Relaxed structures from a DFT study of these cases:
- an O vacancy with added F near the interface of amorphous HfO2 on amorphous In3GaZn2O8
- an O vacancy near the interface of amorphous HfO2 on amorphous In3GaZn2O8

They can include metastable forms and reference structures, such as a clean host or a free molecule. Learned potentials proposed many of the starting structures, and made any amorphous part.

A periodic cell (FGa10Hf40In30O159Zn20, charge +1), relaxed in HSE06:
260
Lattice="11 0 0 0 11 0 0 0 26.6804" pbc="T T T"
O 4.326 5.784 0.328
In 1.703 9.249 0.276
O 5.042 0.021 0.522
O 3.469 8.293 0.712
Ga 0.818 4.079 0.755
O 10.488 5.393 0.907
In 9.629 1.824 0.965
Zn 5.066 1.881 1.112
O 0.393 7.787 1.115
O 7.021 5.309 1.428
Zn 6.889 7.397 1.423
O 7.412 9.681 1.47
O 8.843 7.361 1.561
In 9.598 9.399 1.798
In 1.89 0.947 1.944
O 0.588 2.59 1.909
O 0.686 10.218 1.902
O 1.926 5.071 1.964
In 4.838 9.527 1.969
In 3.65 6.53 2.112
Zn 7.207 0.406 2.342
O 3.554 2.155 2.435
In 8.887 5.276 2.355
Ga 0.723 6.467 2.402
O 9.223 0.411 2.486
O 6.441 2.285 2.516
Zn 5.933 4.133 2.454
O 9.166 3.214 2.774
O 5.367 7.633 2.755
O 3.098 10.413 2.926
Zn 3.015 3.822 3.272
O 2.107 7.371 3.26
O 4.596 5.043 3.443
O 5.748 10.706 3.563
O 10.48 5.985 3.652
In 1.513 9.258 3.705
Zn 4.192 0.851 3.856
O 10.238 9.103 3.888
Zn 7.762 2.45 3.978
In 10.993 3.354 4.007
O 7.884 5.633 4.243
O 0.642 1.283 4.312
In 9.921 0.121 4.531
In 5.747 6.587 4.666
In 9.213 7.394 4.676
O 1.839 3.996 4.755
O 7.986 0.68 4.945
O 7.255 8.104 4.869
In 6.606 9.939 5.338
O 3.443 1.313 5.514
O 9.791 3.681 5.644
O 7.057 3.1 5.689
O 3.807 6.908 5.677
O 1.821 9.294 5.753
Ga 8.08 4.66 5.858
In 2.585 5.258 6.221
In 1.504 1.11 6.26
O 4.715 9.706 6.336
O 6.306 5.519 6.351
O 10.626 0.017 6.536
Ga 3.326 8.465 6.525
O 9.88 7.908 6.558
Ga 4.233 0.404 6.92
Zn 5.495 3.597 6.875
In 7.607 1.429 6.956
Zn 0.29 9.157 6.984
O 7.42 10.365 7.213
O 5.547 1.572 7.399
O 3.821 4.258 7.494
O 8.8 5.296 7.464
O 1.007 5.497 7.489
In 10.562 3.958 7.667
O 2.714 0.279 7.924
O 0.831 2.235 7.927
Ga 9.142 7.026 7.95
O 9.065 2.301 8.076
Zn 6.358 6.05 8.169
O 2.805 8.1 8.262
In 10.287 0.568 8.574
O 7.531 7.545 8.748
O 6.323 4.082 8.812
O 0.46 9.751 8.874
Zn 1.461 6.707 8.979
In 7.021 9.65 9.092
O 10.402 7.009 9.299
Zn 5.411 1.322 9.41
Zn 2.125 1.918 9.358
In 4.295 4.461 9.537
In 2.595 9.779 9.532
O 5.007 10.387 9.582
O 7.276 1.26 9.731
In 8.011 3.357 9.749
O 9.022 10.032 9.747
O 10.027 4.227 9.797
O 5.257 6.415 9.825
O 3.975 2.453 9.892
O 2.653 5.648 10.258
Ga 10.49 8.788 10.267
O 10.415 1.182 10.529
O 1.317 8.023 10.728
O 2.308 0.436 10.754
Ga 9.794 5.892 10.787
In 6.994 7.041 10.976
In 3.767 7.184 11.111
In 8.505 0.579 11.246
O 1.642 2.954 11.193
O 8 5.26 11.171
O 6.627 9.054 11.165
O 9.154 7.651 11.335
Ga 5.151 10.123 11.532
In 10.605 3.017 11.573
O 3.562 9.138 11.56
Zn 0.743 0.372 11.85
O 8.513 2.698 11.774
In 3.553 1.911 11.923
O 4.03 4.052 12.125
In 2.025 4.775 12.109
O 10.792 9.677 12.102
O 5.416 0.872 12.233
O 10.866 5.221 12.182
O 5.384 6.736 12.545
In 1.306 8.307 12.8
Zn 8.047 4.203 12.903
O 8.04 10.699 13.02
In 9.106 8.798 13.08
O 10.842 1.518 13.173
O 2.566 6.579 13.213
Ga 4.968 5.083 13.274
O 2.633 1.011 13.585
O 5.198 9.853 13.689
O 6.394 4.091 13.801
O 10.68 7.479 13.881
O 1.241 3.934 13.963
Zn 5.852 8.04 13.962
O 7.716 7.784 14.129
Hf 6.364 0.407 14.195
Zn 3.368 10.355 14.327
O 9.178 4.622 14.433
Hf 10.977 5.571 14.381
Zn 9.798 0.759 14.708
Hf 1.213 2.039 14.687
O 2.218 8.766 14.681
O 4.317 5.281 15.022
O 5.21 1.928 15.113
Hf 3.121 6.973 15.345
O 8.084 0.447 15.386
O 0.502 10.979 15.42
Zn 8.315 6.685 15.513
O 10.46 2.47 15.673
O 4.882 7.96 15.668
Hf 5.824 3.887 15.766
O 1.479 5.898 15.851
O 2.502 2.423 16.24
O 5.878 10.764 16.195
O 10.003 5.946 16.281
O 3.13 10.725 16.296
O 7.49 2.796 16.381
Hf 9.247 3.866 16.446
O 6.965 5.446 16.368
Hf 1.376 9.741 16.671
Hf 4.343 1.21 16.84
O 7.636 7.871 17.09
Hf 5.794 8.923 17.185
Hf 7.774 0.911 17.307
O 2.497 7.814 17.292
O 4.792 3.412 17.437
O 10.803 8.302 17.376
O 0.094 4.114 17.636
Hf 0.642 6.426 17.664
O 9.455 10.693 17.672
Hf 1.96 3.314 17.922
O 8.559 4.653 18.238
O 9.232 2.082 18.253
Hf 7.122 6.11 18.282
Hf 9.054 8.819 18.338
O 5.934 1.218 18.352
O 5.329 7.344 18.427
O 4.49 9.838 18.513
O 7.212 9.982 18.511
O 1.28 10.675 18.478
O 3.351 1.886 18.666
O 2.17 5.167 18.719
O 0.887 2.12 19.137
Hf 10.47 0.572 19.238
F 5.92 4.888 19.367
Hf 3.598 8.114 19.383
Hf 5.191 2.885 19.481
Hf 10.008 3.682 19.459
O 10.67 5.888 19.514
O 8.346 7.197 19.489
O 1.499 7.713 19.757
O 10.012 9.487 19.993
Hf 5.887 10.629 20.02
Hf 2.478 0.67 20.08
O 6.849 2.591 20.469
Hf 1.514 5.773 20.649
O 3.622 6.532 20.649
O 4.553 1.067 20.686
O 9.823 1.944 20.715
O 8.692 4.536 20.735
O 2.719 9.715 20.727
O 5.06 9 20.91
O 0.633 0.186 21.003
O 0.468 3.993 21.032
O 4.305 3.709 21.14
Hf 9.298 6.362 21.156
Hf 0.703 9.078 21.198
O 7.321 10.652 21.356
O 2.306 1.926 21.7
O 0.102 6.988 21.89
Hf 7.487 3.539 22.044
Hf 0.318 2.146 22.088
O 8.04 7.625 22.098
Hf 4.364 5.513 22.27
O 6.386 5.245 22.372
O 2.237 5.643 22.544
Hf 3.893 9.149 22.606
Hf 4.147 2.159 22.665
Hf 8.206 9.544 22.66
O 1.958 8.572 22.818
O 10.22 9.408 22.791
O 4.206 0.05 23.1
O 8.823 5.352 23.077
O 6.192 2.369 23.237
O 8.9 2.625 23.284
O 4.781 7.382 23.273
O 4.024 4.044 23.643
O 0.595 0.685 23.72
O 0.426 3.255 23.815
Hf 7.247 6.611 23.809
Hf 1.336 6.883 23.839
O 8.616 10.926 24.234
O 7.269 8.668 24.251
O 3.202 1.826 24.556
Hf 9.717 4.214 24.558
Hf 7.536 1.706 24.675
Hf 10.506 10.256 24.692
O 3.748 9.216 24.837
O 6.131 0.21 24.934
O 10.916 5.922 24.902
O 5.74 5.81 24.995
O 2.804 6.316 25.04
O 0.587 8.517 25.239
Hf 4.124 0.127 25.269
Hf 1.164 1.904 25.267
O 8.018 3.526 25.466
O 8.399 6.274 25.476
Hf 3.839 4.346 25.617
Hf 4.48 7.407 25.604
Hf 7.288 9.909 26.082
O 10.845 0.573 26.192
O 10.58 3.122 26.204
O 9.289 9.163 26.211
O 2.149 3.519 26.278
Zn 6.747 4.696 26.308
O 5.253 3.192 26.406
Hf 10.011 7.12 26.367
O 2.375 0.302 26.507
O 6.048 8.304 26.544
O 7.957 0.975 26.613

A periodic cell (FGa10Hf40In30O159Zn20, net moment 1 μB), relaxed in HSE06:
260
Lattice="11 0 0 0 11 0 0 0 26.6804" pbc="T T T"
O 4.329 5.772 0.314
In 1.714 9.252 0.287
O 5.051 0.006 0.512
Ga 0.818 4.076 0.746
O 3.483 8.287 0.703
O 10.481 5.379 0.878
In 9.629 1.819 0.961
Zn 5.065 1.873 1.101
O 0.417 7.761 1.098
O 7.014 5.305 1.421
Zn 6.9 7.402 1.421
O 8.857 7.355 1.546
O 7.424 9.668 1.459
In 9.62 9.388 1.806
O 0.578 2.588 1.886
O 0.705 10.191 1.915
In 1.866 0.94 2.008
O 1.93 5.059 1.963
In 4.835 9.524 1.979
In 3.668 6.514 2.104
In 8.889 5.272 2.336
Zn 7.224 0.382 2.357
O 3.552 2.152 2.421
Ga 0.743 6.466 2.406
O 9.238 0.399 2.479
O 6.432 2.264 2.513
Zn 5.952 4.122 2.476
O 5.379 7.627 2.748
O 9.158 3.21 2.758
O 3.11 10.405 2.958
Zn 3.019 3.811 3.286
O 2.134 7.356 3.265
O 4.599 5.036 3.447
O 10.5 5.946 3.643
O 5.77 10.687 3.571
Zn 4.238 0.868 3.832
In 1.554 9.235 3.776
O 10.273 9.084 3.897
Zn 7.774 2.425 3.965
In 10.982 3.393 3.996
O 7.894 5.629 4.225
O 0.669 1.31 4.282
In 9.962 0.114 4.532
In 5.756 6.581 4.667
In 9.233 7.383 4.683
O 1.849 3.957 4.788
O 8.019 0.665 4.944
O 7.266 8.085 4.895
In 6.635 9.927 5.357
O 3.483 1.35 5.484
O 7.071 3.085 5.669
O 9.799 3.699 5.658
Ga 8.086 4.656 5.84
O 3.853 6.887 5.753
O 1.875 9.172 5.839
In 1.529 1.262 6.239
In 2.599 5.244 6.232
O 6.311 5.479 6.335
O 4.743 9.71 6.38
O 10.7 0.062 6.544
O 9.889 7.951 6.56
Ga 3.399 8.431 6.628
Zn 5.499 3.582 6.848
Ga 4.252 0.428 6.884
In 7.635 1.433 6.944
Zn 0.305 9.191 6.987
O 7.458 10.372 7.23
O 5.573 1.57 7.407
O 3.817 4.205 7.496
O 8.785 5.342 7.451
O 1.007 5.537 7.48
In 10.544 3.999 7.68
O 2.724 0.365 7.882
O 0.845 2.309 7.941
Ga 9.135 7.077 7.943
O 9.072 2.308 8.095
Zn 6.463 6.019 8.142
O 2.977 8.099 8.451
In 10.321 0.584 8.581
O 6.358 4.05 8.801
O 7.537 7.581 8.755
O 0.523 9.751 8.9
Zn 1.396 6.68 9.005
In 7.046 9.693 9.113
O 10.384 7.028 9.299
Zn 5.421 1.328 9.409
Zn 2.111 2.042 9.394
In 4.344 4.448 9.52
In 2.638 9.949 9.478
O 4.959 10.405 9.603
O 5.325 6.385 9.75
O 7.283 1.212 9.76
In 8.026 3.338 9.769
O 10.022 4.253 9.808
O 9.071 10.043 9.757
O 3.998 2.463 9.919
O 2.693 5.637 10.212
Ga 10.52 8.789 10.286
O 10.44 1.221 10.532
In 3.748 7.37 10.63
O 2.307 0.516 10.766
Ga 9.782 5.916 10.801
O 1.291 7.902 10.768
In 6.978 7.058 11.005
O 6.594 9.073 11.144
O 1.647 3.015 11.191
O 7.991 5.279 11.184
In 8.551 0.584 11.265
O 9.146 7.671 11.344
In 10.62 3.054 11.61
O 3.512 9.149 11.563
Ga 5.12 10.136 11.56
O 8.524 2.709 11.791
Zn 0.75 0.384 11.861
In 3.562 1.949 11.952
In 2.049 4.844 12.085
O 10.829 9.678 12.094
O 5.415 0.889 12.249
O 4.021 4.065 12.153
O 10.873 5.248 12.181
O 5.268 6.793 12.468
In 1.339 8.307 12.81
Zn 8.093 4.242 12.918
O 8.049 10.688 13.022
In 9.119 8.8 13.097
O 10.832 1.516 13.18
Ga 4.982 5.144 13.232
O 2.243 6.47 13.464
O 2.631 1.013 13.59
O 5.189 9.859 13.671
O 6.414 4.157 13.772
O 1.23 3.907 13.946
O 10.661 7.546 13.933
Zn 5.806 8.024 13.924
O 7.679 7.755 14.075
Hf 6.368 0.408 14.187
Zn 3.372 10.363 14.343
O 9.252 4.663 14.421
Hf 0.088 5.634 14.385
Zn 9.802 0.756 14.724
Hf 1.211 2.051 14.686
O 2.239 8.773 14.708
O 4.345 5.312 15.001
O 5.234 1.952 15.089
O 8.084 0.444 15.386
Hf 3.106 6.952 15.386
O 0.498 10.969 15.418
Zn 8.354 6.699 15.467
O 10.461 2.458 15.695
Hf 5.848 3.912 15.732
O 4.875 7.971 15.658
O 1.524 5.82 15.965
O 2.514 2.447 16.229
O 5.86 10.773 16.173
O 7.001 5.459 16.34
O 10.041 5.982 16.279
O 3.127 10.758 16.306
O 7.52 2.816 16.351
Hf 9.274 3.904 16.415
Hf 1.383 9.75 16.666
Hf 4.35 1.248 16.819
O 7.646 7.887 17.066
Hf 5.796 8.93 17.163
Hf 7.784 0.936 17.302
O 2.504 7.824 17.317
O 4.824 3.427 17.411
O 10.813 8.321 17.383
O 0.079 4.114 17.648
Hf 0.637 6.445 17.701
O 9.462 10.706 17.662
Hf 1.945 3.33 17.91
O 8.567 4.66 18.219
O 5.936 1.233 18.333
O 9.217 2.077 18.28
Hf 7.138 6.12 18.255
Hf 9.052 8.835 18.324
O 5.337 7.347 18.408
O 4.499 9.835 18.505
O 7.215 9.997 18.493
O 1.284 10.683 18.476
O 3.355 1.914 18.654
O 2.172 5.155 18.748
O 0.887 2.123 19.13
Hf 10.47 0.574 19.24
F 5.935 4.898 19.346
Hf 3.602 8.115 19.37
Hf 5.197 2.902 19.465
Hf 9.999 3.679 19.458
O 10.667 5.884 19.524
O 8.356 7.204 19.472
O 1.493 7.705 19.752
O 10.011 9.496 19.986
Hf 5.89 10.634 20.005
Hf 2.483 0.678 20.062
O 6.848 2.595 20.46
O 3.627 6.543 20.649
O 4.556 1.071 20.667
O 9.828 1.942 20.722
O 8.679 4.542 20.719
Hf 1.515 5.768 20.66
O 2.724 9.716 20.709
O 5.07 9.006 20.902
O 0.643 0.186 20.999
O 0.46 3.994 21.036
O 4.312 3.717 21.127
Hf 9.298 6.363 21.153
Hf 0.708 9.081 21.19
O 7.327 10.653 21.341
O 2.312 1.93 21.686
O 0.103 6.988 21.89
Hf 7.491 3.54 22.039
Hf 0.326 2.145 22.091
O 8.041 7.628 22.085
Hf 4.371 5.517 22.265
O 6.392 5.245 22.365
O 2.245 5.643 22.544
Hf 3.902 9.15 22.595
Hf 8.214 9.548 22.647
Hf 4.152 2.159 22.655
O 1.966 8.574 22.803
O 10.228 9.408 22.78
O 4.207 0.051 23.087
O 8.827 5.349 23.064
O 6.195 2.366 23.223
O 8.903 2.626 23.277
O 4.794 7.384 23.261
O 4.029 4.042 23.629
O 0.602 0.682 23.717
O 0.434 3.251 23.81
Hf 7.252 6.613 23.805
Hf 1.342 6.89 23.838
O 7.279 8.672 24.235
O 8.624 10.928 24.218
O 3.209 1.827 24.545
Hf 9.724 4.21 24.553
Hf 7.538 1.703 24.669
Hf 10.511 10.249 24.69
O 3.761 9.213 24.823
O 6.135 0.206 24.922
O 10.923 5.92 24.886
O 5.745 5.805 24.983
O 2.812 6.316 25.028
O 0.599 8.515 25.231
Hf 4.125 0.125 25.266
Hf 1.171 1.891 25.274
O 8.016 3.528 25.452
O 8.408 6.273 25.459
Hf 3.842 4.336 25.604
Hf 4.487 7.404 25.6
Hf 7.294 9.906 26.077
O 10.849 0.558 26.188
O 10.579 3.107 26.184
O 9.294 9.155 26.194
O 2.146 3.527 26.26
Zn 6.74 4.686 26.305
O 5.256 3.173 26.379
Hf 10.02 7.117 26.358
O 2.381 0.304 26.498
O 6.068 8.288 26.52
O 7.963 0.97 26.596
